Relaxed point defects in Al2Si2O7 (C2/c)

Each is one defect in a periodic cell, named by the atoms that it adds and removes. Nearby atoms may have rearranged, and its site needn't be the most stable one. Unless it was free, the lattice is the bulk crystal's, which may come from another functional.

One interstitial F atom (Al16FO56Si16, atomic moments summing to 0.9 μB), loosely relaxed in r2SCAN:
89
Lattice="-0.0106 -3.828 -8.7464 -6.9103 -7.656 0.0002 -10.3654 3.828 0.0003" pbc="T T T"
F -7.267 -7.602 -8.702
Al -8.2 -10.897 -8.542
Al -11.627 -7.108 -8.542
Al -4.741 -7.1 -8.544
Al -8.232 -3.255 -8.527
O -13.428 -3.123 -7.852
O -12.729 -8.259 -7.824
O -16.882 -6.956 -7.821
O -9.967 -6.965 -7.774
O -9.294 -4.423 -7.799
O -2.318 -4.434 -7.803
O -6.556 -3.155 -7.823
O -8.903 -9.453 -7.563
O -5.462 -8.351 -7.585
O -12.385 -5.63 -7.576
O -5.464 -5.636 -7.568
O -8.917 -1.773 -7.565
Si -12.724 -1.946 -6.953
Si -5.824 -1.942 -6.971
Si -9.288 -5.743 -6.91
Si -16.112 -5.895 -6.842
O -4.334 -2.425 -6.565
O -7.798 -6.179 -6.458
O -11.248 -2.471 -6.528
O -14.661 -6.485 -6.424
Si -13.197 -5.817 -6.151
Si -9.76 -1.949 -6.15
Si -2.842 -1.933 -6.163
Si -6.277 -5.748 -6.128
O -3.239 -5.618 -5.558
O -6.663 -1.764 -5.559
O -6.662 -9.47 -5.502
O -10.144 -5.579 -5.507
O -9.745 -8.258 -5.287
O -12.425 -6.969 -5.273
O -13.266 -4.46 -5.329
O -6.214 -4.389 -5.303
O -9.009 -3.132 -5.285
O -2.151 -3.14 -5.285
O -9.813 -0.602 -5.308
O -5.603 -6.953 -5.236
Al -14.287 -3.277 -4.569
Al -7.329 -3.262 -4.582
Al -10.775 -7.084 -4.521
Al -10.863 0.552 -4.53
Al -6.48 -8.25 -4.156
Al -3.085 -4.399 -4.207
Al -6.431 -0.557 -4.213
Al -9.897 -4.392 -4.145
O -8.202 -4.562 -3.51
O -11.81 -0.689 -3.458
O -7.546 -7.103 -3.407
O -15.169 -4.546 -3.443
O -10.903 -3.188 -3.395
O -4.12 -3.234 -3.441
O -4.787 -0.696 -3.439
O -7.465 0.58 -3.385
O -10.591 -5.877 -3.157
O -14.089 -2.076 -3.211
O -7.174 -2.017 -3.244
O -10.636 1.755 -3.179
Si -14.422 -5.714 -2.558
Si -7.536 -5.746 -2.583
Si -4.101 -1.907 -2.565
Si -11.007 -1.822 -2.593
O -9.567 -1.06 -2.388
O -12.935 -5.195 -2.175
O -6.046 -5.245 -2.177
O -2.608 -1.43 -2.152
Si -8.133 -1.678 -1.966
Si -4.548 -5.73 -1.79
Si -1.104 -1.896 -1.764
Si -11.455 -5.727 -1.747
O -8.651 -3.07 -1.344
O -8.385 -5.872 -1.172
O -4.964 -2.08 -1.162
O -8.371 1.769 -1.153
O -11.767 -2.037 -1.145
O -3.823 -4.521 -0.942
O -14.922 -3.234 -0.921
O -7.352 -0.733 -0.895
O -0.379 -0.686 -0.911
O -11.46 0.599 -0.898
O -4.617 0.565 -0.932
O -10.743 -4.572 -0.833
Al -9.004 -4.366 -0.155
Al -12.527 -0.574 -0.177
Al -5.662 -0.605 -0.186
Al -9.076 3.256 -0.188

One interstitial F atom (Al16FO56Si16, charge +2, atomic moments summing to 0.9 μB), loosely relaxed in r2SCAN:
89
Lattice="-0.0106 -3.828 -8.7464 -6.9103 -7.656 0.0002 -10.3654 3.828 0.0003" pbc="T T T"
Al -11.639 -7.103 -8.55
Al -4.656 -7.041 -8.577
Al -1.309 -3.285 -8.561
Al -8.186 -3.257 -8.459
O -16.869 -6.948 -7.855
O -12.714 -8.256 -7.816
O -9.949 -6.977 -7.832
O -2.332 -4.466 -7.809
O -9.236 -4.442 -7.766
O -13.417 -3.172 -7.786
O -6.502 -3.175 -7.796
F -5.682 -8.348 -7.688
O -8.871 -9.474 -7.554
O -5.442 -5.696 -7.566
O -12.308 -5.623 -7.555
O -8.88 -1.762 -7.542
Si -5.785 -1.947 -6.978
Si -9.252 -5.786 -6.919
Si -12.709 -1.953 -6.918
Si -16.159 -5.963 -6.807
O -4.304 -2.437 -6.564
O -14.637 -6.262 -6.486
O -7.756 -6.299 -6.525
O -11.219 -2.429 -6.494
Si -6.26 -5.813 -6.121
Si -13.12 -5.747 -6.137
Si -9.725 -1.928 -6.127
Si -2.821 -1.949 -6.149
O -6.636 -1.79 -5.578
O -6.706 -9.443 -5.531
O -10.096 -5.605 -5.512
O -3.238 -5.62 -5.538
O -9.727 -8.257 -5.308
O -5.543 -7.047 -5.287
O -6.247 -4.47 -5.278
O -13.134 -4.414 -5.288
O -2.142 -3.154 -5.272
O -8.994 -3.113 -5.251
O -9.742 -0.538 -5.323
O -12.463 -6.943 -5.221
Al -14.236 -3.295 -4.551
Al -7.311 -3.286 -4.576
Al -10.739 -7.084 -4.526
Al -10.875 0.529 -4.514
Al -6.348 -0.618 -4.259
Al -3.085 -4.412 -4.193
Al -6.453 -8.274 -4.148
Al -9.89 -4.394 -4.148
O -15.116 -4.693 -3.509
O -11.79 -0.718 -3.465
O -7.459 -7.072 -3.412
O -8.206 -4.52 -3.44
O -10.914 -3.222 -3.379
O -4.104 -3.248 -3.408
O -4.747 -0.689 -3.448
O -7.077 -2.047 -3.259
O -10.551 -5.894 -3.167
O -14.112 -2.089 -3.192
O -7.537 0.311 -3.184
O -10.598 1.735 -3.179
Si -7.519 -5.733 -2.568
Si -11.021 -1.861 -2.584
Si -4.052 -1.896 -2.576
Si -14.443 -5.802 -2.52
O -9.566 -1.154 -2.327
O -12.931 -5.359 -2.227
O -2.561 -1.404 -2.197
Si -7.983 -1.24 -2.186
O -6.054 -5.216 -2.083
Si -11.421 -5.769 -1.77
Si -4.554 -5.75 -1.767
Si -1.084 -1.903 -1.77
O -8.393 -5.866 -1.163
O -8.349 -2.959 -1.241
O -4.896 -2.047 -1.161
O -11.801 -2.045 -1.146
O -8.391 1.721 -1.133
O -14.914 -3.288 -0.952
O -10.758 -4.547 -0.89
O -7.271 -0.672 -0.857
O -0.368 -0.693 -0.909
O -11.478 0.598 -0.902
O -4.517 0.567 -0.889
O -3.859 -4.568 -0.834
O -7.485 -3.442 -0.325
Al -12.499 -0.587 -0.159
Al -9.066 3.221 -0.196
Al -9.112 -4.457 -0.139
Al -5.584 -0.588 -0.149
